Relaxed point defects in LaThAl6 (P-6m2)

Each is one defect in a periodic cell, named by the atoms that it adds and removes. Nearby atoms may have rearranged, and its site needn't be the most stable one. Unless it was free, the lattice is the bulk crystal's, which may come from another functional.

One interstitial H atom (Al12HLa2Th2), relaxed in r2SCAN with the lattice free:
17
Lattice="3.3132 5.6758 0 -3.3133 5.6757 0 0 0 9.235" pbc="T T T"
Al 0.005 5.957 0.007
Al -1.348 8.321 0.011
Al 1.357 8.321 0.011
Th 0.005 3.741 2.307
Al -1.355 6.743 2.307
Al 1.364 6.743 2.307
Al 0.005 9.104 2.307
La -3.309 5.672 4.65
Al 0.005 5.957 4.607
Al -1.348 8.321 4.603
Al 1.357 8.321 4.603
H 0.005 1.164 6.925
Th 0.005 3.71 6.925
Al -1.32 6.741 6.925
Al 1.329 6.741 6.925
Al 0.005 9.091 6.925
La -3.309 5.672 9.199
